Relaxed surfaces of Sc3RuC4 (Immm)

Miller indices refer to the conventional cell with roughly a = 3.3 Å, b = 4.5 Å, c = 12.4 Å. A slab's termination, or an adsorbate's site, needn't be the most stable one. Unless it was free, the lattice is the bulk crystal's, which may come from another functional.

A (118) slab (32 C, 8 Ru and 24 Sc atoms), relaxed in r2SCAN:
64
Lattice="5.5829 0 0 -0.5214 12.3261 0 0 0 26.9774" pbc="T T F"
Sc 0.909 3.033 7.716
C 4.251 3.116 8.145
C 3.144 3.904 8.062
Sc 4.711 5.408 8.746
Ru 1.967 5.288 8.887
Sc 4.561 0.831 8.97
C 1.222 1.469 9.221
C 0.789 6.853 9.355
C 2.362 0.775 9.637
C 5.223 7.461 9.613
Sc 3.066 7.646 10.132
Ru -0.038 3.079 10.165
Sc 2.76 3.07 10.247
Sc 2.071 10.952 10.256
C 3.26 5.453 10.638
C 4.33 11.517 10.568
C -0.107 10.854 10.994
C 4.331 4.637 11.08
Sc 0.807 0.822 11.547
Ru 3.606 0.795 11.539
Sc 0.951 5.439 11.484
Sc 0.145 8.634 11.462
C 2.393 9.215 11.815
C 1.2 3.138 11.988
C 3.539 8.507 12.27
C 2.349 2.378 12.449
Sc 3.795 6.193 12.78
Ru 1.13 10.841 12.841
Sc 4.593 3.119 12.868
Sc 3.917 10.819 12.861
C 0.431 6.943 13.165
C 4.834 0.799 13.372
C 1.577 6.2 13.605
C 0.397 0.056 13.812
Sc 1.818 3.88 14.109
Sc 1.973 8.506 14.116
Ru 4.76 8.484 14.136
Sc 2.616 0.806 14.197
C 4.062 4.621 14.529
C 2.351 10.818 14.708
C 5.211 3.861 14.989
C 3.497 10.11 15.162
Sc 0.022 6.177 15.431
Ru 2.805 6.204 15.439
Sc 5.46 1.56 15.493
Sc 0.162 10.69 15.516
C 2.08 2.362 15.897
C 0.414 8.471 15.984
C 3.151 1.546 16.339
C 1.56 7.808 16.409
Sc 3.651 3.929 16.731
Sc 3.819 8.373 16.721
Ru 0.866 3.92 16.813
Sc 2.824 11.679 16.846
C 4.049 6.224 17.34
C 0.667 11.864 17.365
C 0.039 0.146 17.622
C 5.19 5.53 17.756
Sc 1.85 6.168 18.007
Ru 4.444 1.711 18.09
Sc 1.7 1.591 18.231
C 2.16 3.883 18.832
C 3.267 3.094 18.915
Sc -0.081 3.966 19.261

A (114) slab (24 C, 6 Ru and 18 Sc atoms), relaxed in r2SCAN:
48
Lattice="5.5829 0 0 1.135 8.1643 0 0 0 26.0358" pbc="T T F"
Sc 0.91 4.013 7.611
C 3.168 4.889 7.744
Sc 4.723 6.529 7.912
C 6.38 8.08 8.045
C 4.086 0.565 8.065
C 4.284 4.195 8.065
Ru 1.97 6.442 8.1
Sc 1.936 0.871 8.522
Sc 4.589 2.221 9.465
C 1.275 2.896 9.565
C 3.28 7.119 9.713
Ru 5.6 4.733 9.966
Sc 2.801 4.725 10.067
C 2.418 2.361 10.246
C 4.361 6.485 10.379
Sc 6.548 7.366 10.518
Sc 2.667 0.338 11.506
C 4.885 1.176 11.625
C 1.217 5.321 11.703
Sc 0.856 2.953 12.003
Ru 3.66 2.968 12.001
C 0.435 0.604 12.29
C 2.368 4.749 12.376
Sc 4.6 5.591 12.549
Sc 1.811 6.717 13.486
C 4.842 3.539 13.746
C 4.043 7.558 13.66
Ru 1.616 1.175 14.035
Sc 4.42 1.19 14.032
C 5.194 6.987 14.333
C 5.974 2.967 14.411
Sc 2.61 3.805 14.53
Sc 5.446 4.941 15.518
C 2.05 5.822 15.657
C 2.858 1.782 15.79
Sc 3.61 7.583 15.968
Ru 6.395 7.574 16.069
C 3.131 5.188 16.323
C 4.001 1.247 16.471
Sc 0.687 1.922 16.571
Sc 3.34 3.272 17.514
Ru 4.441 5.866 17.936
C 1.19 3.578 17.971
C 5.614 4.227 17.99
C 2.127 8.112 17.971
Sc 1.688 5.779 18.124
C 3.244 7.418 18.291
Sc 4.366 0.13 18.425

A (116) slab (28 C, 7 Ru and 21 Sc atoms), relaxed in r2SCAN:
56
Lattice="5.5829 0 0 -2.4847 10.1088 0 0 0 26.7601" pbc="T T F"
Sc 0.927 3.435 7.709
C 3.15 4.361 7.94
C 4.266 3.597 8.11
Sc -0.861 5.926 8.435
Ru 1.977 5.83 8.596
C 0.798 7.434 8.856
C -0.347 8.074 9.031
Sc 4.532 1.493 9.199
C 1.238 2.061 9.408
Sc 3.078 8.325 9.521
C 2.383 1.466 9.939
Ru -0.025 3.795 10.133
Sc 2.765 3.815 10.226
C 3.272 6.217 10.308
Sc 0.155 9.451 10.732
C -1.242 5.459 10.853
C 2.398 10.086 10.99
Sc 0.954 6.301 11.154
C -2.039 9.441 11.531
Sc 0.83 1.696 11.78
Ru 3.636 1.706 11.763
C 1.208 4.066 11.938
Sc 3.792 7.211 12.345
C 2.36 3.366 12.489
C 0.429 8.001 12.633
Sc -0.987 4.163 12.813
C 1.57 7.314 13.17
Ru -0.828 9.673 13.38
Sc 1.963 9.673 13.38
C 4.842 1.923 13.59
Sc 1.815 5.074 13.947
C 0.399 1.236 14.127
C 4.051 5.871 14.271
Sc 2.619 2.026 14.415
C -0.379 5.171 14.823
Sc -0.001 7.541 14.98
Ru 2.775 7.531 14.997
C 0.382 9.905 15.229
Sc -0.126 2.936 15.606
C 1.529 9.26 15.77
C 2.07 3.778 15.907
Sc -1.811 9.895 16.028
C 3.139 3.02 16.452
Sc 3.646 5.422 16.535
Ru 0.853 5.442 16.627
C -1.555 7.771 16.821
Sc 3.333 0.912 17.239
C -0.41 7.176 17.352
Sc 1.88 7.744 17.561
C 1.175 1.163 17.73
C 0.03 1.803 17.904
Ru 4.434 3.407 18.164
Sc 1.689 3.311 18.325
C 2.145 5.64 18.65
C 3.261 4.876 18.82
Sc -0.099 5.802 19.051

A (015) slab (40 C, 10 Ru and 30 Sc atoms), relaxed in r2SCAN:
80
Lattice="3.3107 0 0 0 25.6542 0 0 0 25.7347" pbc="T T F"
Sc 0 0.115 7.622
C 1.655 4.024 8.095
C 0 16.816 8.111
Sc 0 22.686 8.327
C 0 18.093 8.433
C 1.655 24.301 8.38
Ru 1.655 2.145 8.52
C 1.655 5.302 8.473
Sc 1.655 19.691 8.546
Ru 0 14.912 8.567
Sc 0 6.962 8.701
C 0 12.972 8.744
Sc 1.655 10.021 8.78
C 0 11.767 9.249
C 1.655 25.588 9.162
Sc 0 3.967 9.717
Sc 1.655 16.726 9.732
C 0 20.875 9.827
C 1.655 8.055 10.058
Sc 1.655 13.491 10.421
Sc 0 0.896 10.55
C 0 22.151 10.525
Ru 0 18.748 10.644
C 1.655 2.567 10.691
Ru 1.655 5.947 10.728
C 0 15.299 10.658
Sc 1.655 23.874 10.702
C 1.655 9.256 10.857
Sc 0 10.851 11.242
C 1.655 3.825 11.389
C 0 16.577 11.372
Sc 1.655 20.75 11.542
Sc 0 7.852 11.836
C 0 24.825 12.132
C 1.655 11.964 12.387
C 0 19.317 12.72
Ru 0 22.732 12.672
Sc 0 4.779 12.774
Sc 1.655 17.629 12.781
C 0 0.401 12.857
C 1.655 6.466 12.878
Sc 1.655 2.087 12.961
C 1.655 13.203 13.015
Sc 0 14.891 12.954
Ru 1.655 9.789 13.063
C 0 20.556 13.348
C 1.655 7.695 13.602
Sc 1.655 24.668 13.899
Sc 0 11.771 14.193
C 0 3.041 14.346
C 1.655 15.943 14.363
Sc 1.655 21.669 14.492
C 0 23.264 14.877
Ru 0 0.919 15.007
C 0 4.299 15.043
Sc 0 8.647 15.032
Ru 1.655 13.772 15.091
C 1.655 17.221 15.077
Sc 1.655 5.971 15.185
C 1.655 10.369 15.209
Sc 0 19.029 15.314
C 0 24.465 15.677
C 1.655 11.645 15.908
Sc 1.655 2.899 16.018
Sc 0 15.795 16.003
C 1.655 20.754 16.486
C 0 6.932 16.572
C 1.655 19.548 16.991
Sc 0 22.5 16.955
Sc 1.655 25.558 17.033
Ru 0 4.721 17.215
Sc 0 12.829 17.189
Ru 1.655 17.608 17.168
C 0 1.564 17.262
C 1.655 14.428 17.302
C 0 8.219 17.355
Sc 1.655 9.834 17.408
C 0 2.842 17.64
C 1.655 15.704 17.624
Sc 1.655 6.752 18.112

A (132) slab (32 C, 8 Ru and 24 Sc atoms), relaxed in r2SCAN:
64
Lattice="6.7841 0 0 -2.8712 10.1756 0 0 0 26.141" pbc="T T F"
C 5.679 1.94 8.04
Sc 3.597 2.681 8.173
C -1.312 8.004 8.233
Sc 0.129 0.171 8.363
Sc 0.671 7.242 8.514
Ru 2.258 4.984 8.605
C 4.266 8.057 8.679
C 2.114 1.202 8.917
C 5.399 1.774 9.364
Sc 4.562 5.875 9.415
Sc 0.748 2.97 9.538
C 0.038 5.373 9.507
Ru 2.741 8.129 9.836
Sc 3.87 0.124 9.912
C 1.603 0.682 10.101
C 2.865 3.988 10.143
C -0.488 4.694 10.6
C 0.808 8.08 10.793
Sc -1.451 8.644 10.862
Ru 6.427 0.754 11.049
Sc 1.634 5.84 11.114
Sc 4.733 3.029 11.213
C 2.422 3.579 11.393
C 3.735 6.982 11.472
C 0.316 7.648 12.044
C 4.461 0.827 12.094
Sc 2.197 1.394 12.248
Ru 0.434 3.651 12.37
Sc 2.417 8.772 12.441
Sc -1.243 5.952 12.552
C 3.276 6.516 12.719
C -2.258 9.864 12.765
C 4 0.406 13.376
C 5.25 3.754 13.422
Sc 2.985 4.318 13.589
Sc 6.109 1.498 13.7
Ru 1.308 6.619 13.771
Sc -0.455 8.875 13.893
C 4.065 9.443 14.047
C 1.425 2.622 14.097
C 4.791 3.288 14.669
C -0.68 6.691 14.748
Sc 3.793 7.241 14.928
Sc 0.108 4.43 15.027
Ru 2.099 9.516 15.092
Sc 3.193 1.626 15.279
C 0.934 2.19 15.348
C 2.23 5.576 15.541
C -1.123 6.282 15.998
C 0.139 9.588 16.04
Sc -2.128 10.146 16.229
Ru 5.785 2.141 16.305
C 1.704 4.897 16.634
Sc 0.994 7.3 16.603
Sc 3.964 4.395 16.726
C 3.127 8.496 16.777
C -0.372 9.068 17.224
C 4.26 2.213 17.462
Ru -0.516 5.286 17.536
Sc 1.071 3.028 17.627
Sc 1.613 10.099 17.778
C 3.054 2.266 17.908
Sc -1.855 7.589 17.968
C 2.847 8.33 18.101

A (015) slab (20 C, 5 Ru and 15 Sc atoms), relaxed in r2SCAN with the first 15 atoms held:
40
Lattice="3.3107 0 0 1.6553 12.8271 0 0 0 25.314" pbc="T T F"
C 1.655 2.543 10.677
Ru 1.655 5.908 10.7
C 1.655 9.273 10.724
Sc 3.311 10.976 10.814
C 1.655 3.791 11.363
Sc 3.311 7.877 11.784
C 1.655 11.964 12.205
Sc 3.311 4.778 12.753
C 1.655 6.481 12.844
C 3.311 0.385 12.891
Ru 1.655 9.847 12.867
Sc 1.655 2.088 12.981
C 1.655 7.729 13.53
Sc 3.311 11.816 13.951
C 3.311 3.075 14.372
Sc 3.311 0.009 7.682
C 1.655 3.921 8.08
Ru 1.655 2.054 8.536
C 1.655 5.202 8.453
Sc 1.655 9.783 8.473
C 3.311 11.383 8.49
Sc 3.311 6.839 8.667
C 3.311 12.683 9.238
Sc 3.311 3.905 9.7
C 1.655 8.02 10.001
Sc 3.311 0.842 10.589
Sc 3.311 8.825 14.704
Ru 3.311 0.904 15.036
C 1.655 10.426 15.019
C 3.311 4.348 15.083
Sc 1.655 6.1 15.308
C 1.655 11.653 15.757
Sc 1.655 2.908 15.998
C 3.311 7.949 16.733
C 3.311 6.683 17.016
Sc 1.655 9.737 17.138
Sc 3.311 12.717 17.1
Ru 3.311 4.722 17.179
C 3.311 1.527 17.263
C 3.311 2.795 17.606

A (101) slab (16 C, 4 Ru and 12 Sc atoms), relaxed in r2SCAN with the first 14 atoms held:
32
Lattice="4.4954 0 0 -2.2477 6.4009 0 0 0 27.0863" pbc="T T F"
Sc 2.248 1.407 11.254
C 1.535 3.57 11.833
C 2.96 3.57 11.833
Ru 0 5.117 12.247
C 0.712 0.263 12.661
C 3.783 0.263 12.661
Sc 0 2.425 13.24
Sc 2.248 4.689 13.846
Sc 2.248 0.551 14.452
C 1.535 2.714 15.031
C 2.96 2.714 15.031
Ru 0 4.26 15.445
C -1.535 5.807 15.859
C 1.535 5.807 15.859
Sc 2.248 6.294 7.579
Sc 2.248 2.37 8.14
C -1.537 4.445 8.684
C 1.537 4.445 8.684
Ru 0 5.982 8.963
C 0.725 1.148 9.36
C 3.77 1.148 9.36
Sc 0 3.327 9.977
Sc 2.248 5.57 10.674
Sc 0 1.582 16.439
Sc 2.248 3.795 17.063
Sc 0 6.06 17.702
C 1.554 1.872 18.348
C 2.942 1.872 18.348
Ru 0 3.434 18.538
C -1.576 4.965 18.983
C 1.576 4.965 18.983
Sc 0 0.713 19.496

A (127) slab (36 C, 9 Ru and 27 Sc atoms), relaxed in r2SCAN with the first 27 atoms held:
72
Lattice="8.0032 0 0 -2.418 8.9774 0 0 0 26.3125" pbc="T T F"
C 4.402 2.729 11.178
Sc 5.371 4.933 11.292
C -1.663 7.137 11.407
C 0.862 2.235 11.647
Sc 4.109 7.895 11.71
Ru 0 4.259 11.933
Sc 3.895 0.622 12.155
C -0.862 6.283 12.219
C 1.663 1.38 12.459
Sc 2.632 3.585 12.573
C 3.602 5.789 12.688
C 6.127 0.887 12.928
Sc 1.37 6.547 12.991
Ru 5.264 2.91 13.214
Sc -1.263 8.252 13.436
C 4.402 4.934 13.5
C 6.927 0.032 13.739
Sc -0.107 2.236 13.854
C 0.862 4.44 13.969
C 0.969 8.516 14.208
Sc -1.37 5.198 14.272
Ru 2.525 1.562 14.494
Sc 4.002 6.903 14.717
C 1.663 3.586 14.78
C 1.77 7.661 15.02
Sc 5.157 0.888 15.135
C 6.127 3.092 15.249
Sc 5.575 8.963 7.634
C 0.813 2.032 7.818
Sc 6.852 2.961 7.941
C 1.16 6.544 8.04
Ru 0.225 8.224 8.247
C 1.813 1.278 8.319
Sc 4.12 4.899 8.342
C 1.871 5.538 8.52
C 6.225 0.919 8.827
Sc 2.92 7.81 8.807
Sc 4.028 1.604 9.107
C 6.26 4.88 9.1
Ru 5.444 6.897 9.384
Sc 1.416 3.392 9.556
C 7.063 0.02 9.713
C -0.856 4.083 9.865
Sc 0.042 6.249 10.032
C 1.091 8.499 10.123
C 3.64 3.588 10.324
Sc 1.238 0.267 10.448
Ru 2.761 5.63 10.65
Sc 6.648 1.969 10.868
C 1.874 7.637 10.931
Sc 3.87 3.817 15.495
C -1.781 7.169 15.531
Ru 7.773 0.181 15.785
C 6.918 2.255 16.092
Sc 1.31 5.55 16.068
C -0.993 6.326 16.335
Sc 0.1 8.511 16.423
C 3.379 1.718 16.566
Sc 1.153 2.318 16.756
C 3.447 5.829 16.812
Ru 2.761 7.91 16.965
C 4.283 0.929 17.332
Sc 6.444 4.217 17.326
C 4.359 4.957 17.395
Sc 5.137 6.995 17.778
C 0.642 0.314 17.92
Sc 6.412 1.027 18.074
Ru -0.241 6.544 18.24
C 1.564 3.818 18.347
C 0.71 4.764 18.313
Sc 3.702 2.922 18.404
C -1.077 8.297 18.414

A (017) slab (28 C, 7 Ru and 21 Sc atoms), relaxed in r2SCAN with the first 19 atoms held:
56
Lattice="3.3107 0 0 1.6553 16.9052 0 0 0 26.6226" pbc="T T F"
C 3.311 5.263 11.259
Ru 3.311 1.922 11.667
C 1.655 15.487 12.075
Sc 3.311 13.787 12.204
C 3.311 8.121 12.383
Sc 1.655 4.014 12.489
C 1.655 16.813 12.596
Sc 1.655 11.147 12.775
C 3.311 9.447 12.904
Ru 3.311 6.106 13.311
C 3.311 2.766 13.719
Sc 1.655 1.065 13.848
C 3.311 12.305 14.027
Sc 1.655 8.198 14.133
C 3.311 4.092 14.24
Sc 1.655 15.331 14.419
C 3.311 13.631 14.548
Ru 3.311 10.29 14.956
C 3.311 6.95 15.363
C 1.655 12.355 7.703
Sc 3.311 8.43 7.783
C 1.655 13.673 7.91
Sc 3.311 15.362 7.993
Ru 1.655 10.554 8.384
C 1.655 7.086 8.778
Sc 3.311 5.499 8.966
C 1.655 16.626 9.054
C 1.655 8.465 9.347
Sc 3.311 12.513 9.317
C 3.311 1.027 9.547
Sc 1.655 2.624 9.508
Ru 1.655 14.633 10.057
C 1.655 11.28 10.474
Sc 3.311 9.602 10.577
C 3.311 3.94 10.703
Sc 3.311 16.729 10.853
C 1.655 12.627 10.99
Sc 1.655 6.98 11.147
Sc 1.655 5.325 15.259
C 3.311 16.511 15.645
Sc 1.655 12.362 15.772
C 3.311 8.259 15.941
C 1.655 0.958 16.206
Sc 3.311 2.717 16.212
Ru 3.311 14.436 16.568
Sc 1.655 9.512 17.133
C 3.311 11.129 17.06
Sc 1.655 16.557 17.281
C 1.655 4.716 17.383
Sc 3.311 6.541 17.551
C 3.311 12.428 17.57
C 1.655 3.502 17.844
Ru 1.655 1.574 18.247
Sc 1.655 13.66 18.633
C 3.311 15.318 18.709
C 3.311 16.619 18.898

A (019) slab (32 C, 8 Ru and 24 Sc atoms), relaxed in r2SCAN with the first 25 atoms held:
64
Lattice="3.3107 0 0 1.6553 21.1531 0 0 0 26.2631" pbc="T T F"
Ru 3.311 2.492 11.161
C 3.311 8.727 11.392
Sc 1.655 11.775 11.548
Sc 1.655 4.641 11.818
C 3.311 10.089 11.808
C 1.655 20.346 11.827
Sc 3.311 18.661 12.087
C 3.311 0.555 12.243
Ru 3.311 6.791 12.475
C 3.311 13.026 12.706
Sc 1.655 16.074 12.862
C 3.311 3.492 13.141
Sc 1.655 8.94 13.132
C 3.311 14.388 13.122
Sc 1.655 1.807 13.401
C 3.311 4.854 13.557
Ru 3.311 11.09 13.789
C 3.311 17.325 14.02
Sc 1.655 20.373 14.176
Sc 1.655 13.239 14.446
C 3.311 18.687 14.436
C 3.311 7.791 14.455
Sc 1.655 6.106 14.715
C 3.311 9.153 14.871
Ru 3.311 15.389 15.103
C 1.655 16.882 7.805
C 1.655 18.202 7.837
Sc 3.311 19.915 7.774
Ru 1.655 15.094 8.645
C 3.311 0.118 8.71
Sc 1.655 3.114 9.049
C 3.311 1.462 9.093
C 1.655 13.132 9.208
C 1.655 11.828 9.312
Sc 3.311 17.17 9.368
Sc 3.311 10.18 9.486
Ru 1.655 19.356 9.877
C 3.311 4.449 10.026
Sc 1.655 7.365 10.248
C 3.311 5.774 10.448
Sc 1.655 0.341 10.498
C 1.655 16.001 10.56
Sc 3.311 14.339 10.733
C 1.655 17.407 10.977
C 1.655 0.467 15.297
Sc 3.311 3.521 15.475
C 1.655 1.851 15.706
C 3.311 12.117 15.817
Sc 1.655 17.54 15.76
Sc 1.655 10.538 15.997
C 3.311 13.445 16.229
Ru 3.311 19.689 16.385
C 1.655 4.75 16.613
Sc 3.311 7.743 16.765
Sc 3.311 0.712 16.955
C 1.655 6.173 17.076
Sc 1.655 14.774 17.216
C 3.311 16.422 17.17
C 3.311 17.767 17.55
Ru 1.655 2.737 17.733
Sc 3.311 4.91 18.164
C 3.311 20.817 18.448
Sc 1.655 19.126 18.493
C 1.655 0.995 18.552

A (014) slab (36 C, 9 Ru and 27 Sc atoms), relaxed in r2SCAN:
72
Lattice="3.3107 0 0 0 21.8234 0 0 0 26.4032" pbc="T T F"
C 1.655 7.852 7.796
Ru 1.655 5.919 7.95
Sc 1.655 19.559 7.852
C 1.655 3.959 8.062
C 1.655 9.055 8.301
Sc 1.655 16.323 8.401
C 1.655 2.803 8.572
Sc 0 10.577 8.657
Sc 1.655 13.373 8.832
C 0 14.922 9.05
C 0 20.439 9.092
Sc 0 7.475 9.373
Ru 0 18.284 9.477
Sc 0 4.151 9.743
C 0 21.536 9.928
C 0 16.149 9.953
Sc 1.655 1.27 10.054
C 1.655 5.952 10.099
C 1.655 11.499 10.129
Ru 1.655 9.358 10.583
Sc 1.655 20.071 10.866
C 1.655 7.113 10.972
C 1.655 12.665 10.987
Sc 0 14.322 11.322
C 0 2.307 11.431
Sc 1.655 16.982 11.417
Sc 0 11.173 11.842
C 0 18.648 11.751
Ru 0 0.141 12.084
C 0 3.521 12.129
Sc 1.655 5.21 12.339
Sc 0 7.951 12.458
C 0 19.829 12.561
C 1.655 9.644 12.733
C 1.655 15.128 12.849
Sc 1.655 2.052 13.202
Ru 1.655 12.964 13.202
C 1.655 10.8 13.554
C 1.655 16.284 13.67
C 0 6.099 13.842
Sc 0 17.977 13.946
Sc 1.655 20.718 14.064
C 0 0.584 14.274
Ru 0 3.963 14.32
Sc 0 14.755 14.561
C 0 7.28 14.652
C 0 1.797 14.972
Sc 1.655 8.946 14.987
Sc 0 11.606 15.081
C 1.655 13.263 15.416
C 1.655 18.815 15.431
Sc 1.655 5.857 15.537
Ru 1.655 16.57 15.82
Sc 1.655 2.835 16.349
C 1.655 14.429 16.274
C 1.655 19.976 16.304
C 0 4.392 16.475
C 0 9.779 16.451
Sc 0 21.777 16.66
Ru 0 7.643 16.926
Sc 0 18.453 17.03
C 0 5.489 17.311
C 0 11.006 17.353
Sc 1.655 12.555 17.571
Sc 0 15.351 17.747
C 1.655 1.301 17.831
Sc 1.655 9.605 18.002
C 1.655 16.873 18.102
C 1.655 0.146 18.341
Ru 1.655 20.009 18.453
Sc 1.655 6.369 18.551
C 1.655 18.076 18.607
